Relaxed structures from a DFT study of the reaction SiH2Cl* → SiH2* + Cl* (decomposition of an adsorbed fragment; the group's Cl moves to a surface Ge atom that is three or more bonds from its site, and its Si atom bonds to a surface Ge atom that is two bonds from its site) at the two atoms of one dimer (Ge-SiH2Cl and Sn-Cl) on otherwise clean Ge(001)-2×1

They can include metastable forms and reference structures, such as a clean host or a free molecule. Learned potentials proposed many of the starting structures, and made any amorphous part.

A slab (Cl2Ge111H34SiSn), relaxed in r2SCAN+rVV10 with the first 64 atoms held:
149
Lattice="16.001 0 0 0 16.001 0 0 0 25" pbc="T T F"
H 2 0.829 6
H 6 0.829 6
H 10.001 0.829 6
H 14.001 0.829 6
H 2 3.171 6
H 6 3.171 6
H 10.001 3.171 6
H 14.001 3.171 6
H 2 4.829 6
H 6 4.829 6
H 10.001 4.829 6
H 14.001 4.829 6
H 2 7.171 6
H 6 7.171 6
H 10.001 7.171 6
H 14.001 7.171 6
H 2 8.83 6
H 6 8.83 6
H 10.001 8.83 6
H 14.001 8.83 6
H 2 11.172 6
H 6 11.172 6
H 10.001 11.172 6
H 14.001 11.172 6
H 2 12.83 6
H 6 12.83 6
H 10.001 12.83 6
H 14.001 12.83 6
H 2 15.172 6
H 6 15.172 6
H 10.001 15.172 6
H 14.001 15.172 6
Ge 2 2 7
Ge 6 2 7
Ge 10.001 2 7
Ge 14.001 2 7
Ge 2 6 7
Ge 6 6 7
Ge 10.001 6 7
Ge 14.001 6 7
Ge 2 10.001 7
Ge 6 10.001 7
Ge 10.001 10.001 7
Ge 14.001 10.001 7
Ge 2 14.001 7
Ge 6 14.001 7
Ge 10.001 14.001 7
Ge 14.001 14.001 7
Ge 0 2 8.414
Ge 4 2 8.414
Ge 8.001 2 8.414
Ge 12.001 2 8.414
Ge 0 6 8.414
Ge 4 6 8.414
Ge 8.001 6 8.414
Ge 12.001 6 8.414
Ge 0 10.001 8.414
Ge 4 10.001 8.414
Ge 8.001 10.001 8.414
Ge 12.001 10.001 8.414
Ge 0 14.001 8.414
Ge 4 14.001 8.414
Ge 8.001 14.001 8.414
Ge 12.001 14.001 8.414
Ge 7.938 -0.001 9.831
Ge 15.935 0 9.823
Ge 4.059 4.003 9.83
Ge 7.981 4 9.829
Ge 12.032 4.008 9.847
Ge 15.977 3.999 9.826
Ge 4.011 7.992 9.816
Ge 7.96 7.997 9.824
Ge 12.04 7.983 9.808
Ge 15.947 7.997 9.823
Ge 0.001 12.006 9.817
Ge 4.054 12.011 9.811
Ge 7.984 12.006 9.814
Ge 12.072 12.014 9.804
Ge 4.019 15.998 9.835
Ge 11.995 15.995 9.838
Ge 1.965 0.001 11.146
Ge 2.023 4 11.145
Ge 1.975 8 11.147
Ge 10.011 7.954 11.125
Ge 2.038 12.003 11.149
Ge 10.042 12.028 11.105
Ge 9.993 4.026 11.199
Ge 9.951 15.974 11.184
Ge 13.965 0.006 11.328
Ge 6.031 4.002 11.341
Ge 14.017 3.999 11.334
Ge 5.973 7.986 11.301
Ge 13.983 7.984 11.329
Ge 6.014 12.029 11.3
Ge 14.041 12.015 11.301
Ge 5.98 15.992 11.353
Ge 10.126 9.996 12.381
Ge 1.992 2.001 12.535
Ge 1.987 6 12.537
Ge 2.029 10 12.538
Ge 1.987 14.004 12.539
Ge 9.982 1.993 12.551
Ge 9.975 6.024 12.627
Ge 9.921 13.965 12.58
Ge 5.979 10.008 12.694
Ge 14.073 10.018 12.74
Ge 5.991 2.002 12.805
Ge 13.992 1.997 12.801
Ge 5.985 6.011 12.806
Ge 13.987 5.985 12.811
Ge 6.01 13.989 12.83
Ge 14.009 14.001 12.78
Ge 8.172 10.024 13.757
Ge 11.975 10.078 14
Ge 0.082 1.873 14.134
Ge 8.076 1.873 14.149
Ge 3.901 2.132 14.135
Ge 11.899 2.125 14.144
Ge 11.895 5.808 14.146
Ge 3.897 5.874 14.13
Ge 0.079 6.137 14.138
Ge 0.116 9.876 14.127
Ge 3.951 10.135 14.13
Ge 3.903 13.873 14.128
Ge 11.896 14.003 14.09
Ge 0.081 14.133 14.144
Ge 8.076 14.036 14.242
Ge 8.019 6.126 14.255
Ge 3.005 0 14.922
Ge 0.98 4.005 14.921
Ge 3.022 8.013 14.912
Ge 0.997 12.006 14.925
Ge 10.932 0.048 14.954
Ge 9.018 3.986 14.994
Ge 11.154 11.989 15.272
Sn 11.272 8.012 15.423
Ge 8.615 8.298 15.431
Ge 8.648 11.821 15.355
Ge 3.37 4.005 15.749
Ge 3.394 12.004 15.747
Ge 0.614 0.006 15.754
Ge 11.412 3.967 15.778
Ge 0.627 8.01 15.754
Ge 8.563 15.992 15.79
Si 7.913 10.094 16.945
H 6.423 10.154 16.93
Cl 11.976 11.966 17.298
Cl 12.088 8.041 17.642
H 8.387 10.09 18.355

A slab (Cl2Ge111H36SiSn), relaxed in r2SCAN+rVV10 with the first 64 atoms held:
151
Lattice="16.001 0 0 0 16.001 0 0 0 25" pbc="T T F"
H 2 0.829 6
H 6 0.829 6
H 10.001 0.829 6
H 14.001 0.829 6
H 2 3.171 6
H 6 3.171 6
H 10.001 3.171 6
H 14.001 3.171 6
H 2 4.829 6
H 6 4.829 6
H 10.001 4.829 6
H 14.001 4.829 6
H 2 7.171 6
H 6 7.171 6
H 10.001 7.171 6
H 14.001 7.171 6
H 2 8.83 6
H 6 8.83 6
H 10.001 8.83 6
H 14.001 8.83 6
H 2 11.172 6
H 6 11.172 6
H 10.001 11.172 6
H 14.001 11.172 6
H 2 12.83 6
H 6 12.83 6
H 10.001 12.83 6
H 14.001 12.83 6
H 2 15.172 6
H 6 15.172 6
H 10.001 15.172 6
H 14.001 15.172 6
Ge 2 2 7
Ge 6 2 7
Ge 10.001 2 7
Ge 14.001 2 7
Ge 2 6 7
Ge 6 6 7
Ge 10.001 6 7
Ge 14.001 6 7
Ge 2 10.001 7
Ge 6 10.001 7
Ge 10.001 10.001 7
Ge 14.001 10.001 7
Ge 2 14.001 7
Ge 6 14.001 7
Ge 10.001 14.001 7
Ge 14.001 14.001 7
Ge 0 2 8.414
Ge 4 2 8.414
Ge 8.001 2 8.414
Ge 12.001 2 8.414
Ge 0 6 8.414
Ge 4 6 8.414
Ge 8.001 6 8.414
Ge 12.001 6 8.414
Ge 0 10.001 8.414
Ge 4 10.001 8.414
Ge 8.001 10.001 8.414
Ge 12.001 10.001 8.414
Ge 0 14.001 8.414
Ge 4 14.001 8.414
Ge 8.001 14.001 8.414
Ge 12.001 14.001 8.414
Ge 15.935 -0.001 9.827
Ge 4.056 4.002 9.83
Ge 7.981 4.001 9.83
Ge 12.026 4.008 9.845
Ge 15.973 3.997 9.822
Ge 4.021 7.993 9.815
Ge 7.96 7.996 9.827
Ge 12.039 7.982 9.809
Ge 15.959 7.997 9.825
Ge 4.051 12.011 9.812
Ge 7.981 12.007 9.812
Ge 12.066 12.016 9.802
Ge 15.999 12.009 9.813
Ge 4.02 15.997 9.839
Ge 7.94 15.999 9.833
Ge 11.995 15.995 9.841
Ge 2.014 4.002 11.141
Ge 1.989 8.002 11.148
Ge 10.012 7.951 11.127
Ge 2.029 12.001 11.145
Ge 10.037 12.034 11.102
Ge 1.964 0.001 11.154
Ge 9.991 4.027 11.203
Ge 9.952 15.974 11.189
Ge 13.965 0.001 11.335
Ge 6.031 4.002 11.34
Ge 14.013 3.992 11.327
Ge 5.977 7.989 11.312
Ge 13.991 7.984 11.322
Ge 6.012 12.026 11.3
Ge 14.038 12.022 11.293
Ge 5.984 15.989 11.357
Ge 10.124 10 12.368
Ge 1.999 2.006 12.539
Ge 2.025 5.993 12.517
Ge 2.066 10.008 12.52
Ge 1.996 13.998 12.543
Ge 9.983 1.995 12.551
Ge 9.978 6.024 12.637
Ge 9.926 13.965 12.583
Ge 5.979 10.016 12.707
Ge 14.046 10.024 12.724
Ge 5.998 2.001 12.804
Ge 13.989 1.998 12.805
Ge 5.98 6.004 12.81
Ge 13.969 5.981 12.797
Ge 6.021 13.984 12.833
Ge 13.998 13.994 12.792
Ge 8.182 10.027 13.752
Ge 11.954 10.098 13.992
Ge 0.083 1.863 14.138
Ge 3.909 2.13 14.138
Ge 11.896 2.116 14.146
Ge 3.881 5.873 14.113
Ge 0.088 6.026 14.077
Ge 0.121 9.986 14.063
Ge 3.933 10.126 14.117
Ge 3.914 13.866 14.135
Ge 11.886 13.966 14.107
Ge 0.082 14.14 14.146
Ge 8.081 1.873 14.152
Ge 11.895 5.802 14.167
Ge 8.088 14.022 14.248
Ge 8.014 6.126 14.259
Ge 1.045 3.955 14.949
Ge 3.013 15.996 14.92
Ge 10.941 0.03 14.952
Ge 9.014 3.99 15.001
Ge 1.06 12.054 14.951
Ge 3.329 8.001 15.221
Ge 0.822 8.007 15.33
Ge 11.188 11.972 15.339
Sn 11.263 8.028 15.406
Ge 8.603 8.299 15.431
Ge 8.688 11.812 15.355
Ge 0.622 0.004 15.752
Ge 3.429 4.011 15.762
Ge 11.41 3.952 15.789
Ge 3.447 11.989 15.76
Ge 8.576 15.988 15.783
H 0.288 8.019 16.768
H 11.791 11.931 16.751
Si 7.878 10.101 16.928
H 6.391 10.173 16.885
Cl 4.028 7.976 17.304
Cl 12.112 8.239 17.614
H 8.331 10.09 18.345

A slab (Cl2Ge111H34SiSn), relaxed in r2SCAN+rVV10 with the first 64 atoms held:
149
Lattice="16.001 0 0 0 16.001 0 0 0 25" pbc="T T F"
H 2 0.829 6
H 6 0.829 6
H 10.001 0.829 6
H 14.001 0.829 6
H 2 3.171 6
H 6 3.171 6
H 10.001 3.171 6
H 14.001 3.171 6
H 2 4.829 6
H 6 4.829 6
H 10.001 4.829 6
H 14.001 4.829 6
H 2 7.171 6
H 6 7.171 6
H 10.001 7.171 6
H 14.001 7.171 6
H 2 8.83 6
H 6 8.83 6
H 10.001 8.83 6
H 14.001 8.83 6
H 2 11.172 6
H 6 11.172 6
H 10.001 11.172 6
H 14.001 11.172 6
H 2 12.83 6
H 6 12.83 6
H 10.001 12.83 6
H 14.001 12.83 6
H 2 15.172 6
H 6 15.172 6
H 10.001 15.172 6
H 14.001 15.172 6
Ge 2 2 7
Ge 6 2 7
Ge 10.001 2 7
Ge 14.001 2 7
Ge 2 6 7
Ge 6 6 7
Ge 10.001 6 7
Ge 14.001 6 7
Ge 2 10.001 7
Ge 6 10.001 7
Ge 10.001 10.001 7
Ge 14.001 10.001 7
Ge 2 14.001 7
Ge 6 14.001 7
Ge 10.001 14.001 7
Ge 14.001 14.001 7
Ge 0 2 8.414
Ge 4 2 8.414
Ge 8.001 2 8.414
Ge 12.001 2 8.414
Ge 0 6 8.414
Ge 4 6 8.414
Ge 8.001 6 8.414
Ge 12.001 6 8.414
Ge 0 10.001 8.414
Ge 4 10.001 8.414
Ge 8.001 10.001 8.414
Ge 12.001 10.001 8.414
Ge 0 14.001 8.414
Ge 4 14.001 8.414
Ge 8.001 14.001 8.414
Ge 12.001 14.001 8.414
Ge 15.936 -0.001 9.826
Ge 4.054 4.003 9.831
Ge 7.979 4.001 9.828
Ge 12.026 4.007 9.844
Ge 15.975 3.997 9.823
Ge 4.018 7.992 9.815
Ge 7.959 7.996 9.827
Ge 12.039 7.982 9.808
Ge 15.959 7.997 9.826
Ge 0.001 12.008 9.814
Ge 4.049 12.01 9.813
Ge 7.981 12.008 9.813
Ge 12.068 12.017 9.802
Ge 4.02 15.997 9.838
Ge 7.941 15.998 9.834
Ge 11.994 15.994 9.842
Ge 2.013 4.003 11.147
Ge 10.013 7.949 11.127
Ge 10.039 12.038 11.103
Ge 1.964 0.001 11.152
Ge 9.989 4.028 11.198
Ge 1.987 8.001 11.153
Ge 2.028 11.998 11.153
Ge 9.953 15.973 11.195
Ge 13.965 0.005 11.332
Ge 6.031 4 11.338
Ge 14.013 3.991 11.325
Ge 5.974 7.985 11.309
Ge 13.989 7.983 11.322
Ge 6.013 12.028 11.299
Ge 14.039 12.023 11.291
Ge 5.982 15.99 11.355
Ge 10.121 10.004 12.367
Ge 1.997 2.004 12.54
Ge 2.032 6 12.531
Ge 2.078 9.998 12.536
Ge 1.996 14 12.542
Ge 9.983 2 12.55
Ge 9.976 6.022 12.633
Ge 9.917 13.957 12.6
Ge 5.977 10.016 12.699
Ge 14.047 10.024 12.72
Ge 5.996 2.001 12.805
Ge 13.989 1.999 12.804
Ge 5.983 6 12.807
Ge 13.964 5.98 12.795
Ge 6.016 13.986 12.832
Ge 14.008 13.997 12.786
Ge 8.174 10.017 13.747
Ge 11.963 10.116 13.996
Ge 0.081 1.861 14.138
Ge 3.908 2.132 14.139
Ge 11.896 2.123 14.142
Ge 3.894 5.864 14.12
Ge 0.075 6.034 14.087
Ge 0.11 9.972 14.073
Ge 3.949 10.131 14.127
Ge 3.911 13.866 14.135
Ge 11.905 13.969 14.114
Ge 0.085 14.143 14.145
Ge 8.08 1.871 14.151
Ge 11.891 5.803 14.163
Ge 8.015 6.124 14.254
Ge 8.073 14.026 14.259
Ge 10.947 0.033 14.938
Ge 1.035 3.957 14.94
Ge 1.051 12.048 14.938
Ge 3.012 15.998 14.92
Ge 9.014 3.987 15.001
Ge 3.36 7.999 15.223
Ge 0.824 8.004 15.369
Sn 11.266 8.034 15.397
Ge 8.604 8.293 15.428
Ge 8.658 11.807 15.353
Ge 11.183 11.982 15.361
Ge 0.621 0.004 15.754
Ge 3.418 4.007 15.765
Ge 11.41 3.955 15.789
Ge 3.437 11.994 15.761
Ge 8.584 15.991 15.785
H 6.357 10.152 16.823
Si 7.842 10.089 16.912
Cl 4.093 7.963 17.294
Cl 12.108 8.23 17.608
H 8.253 10.083 18.342
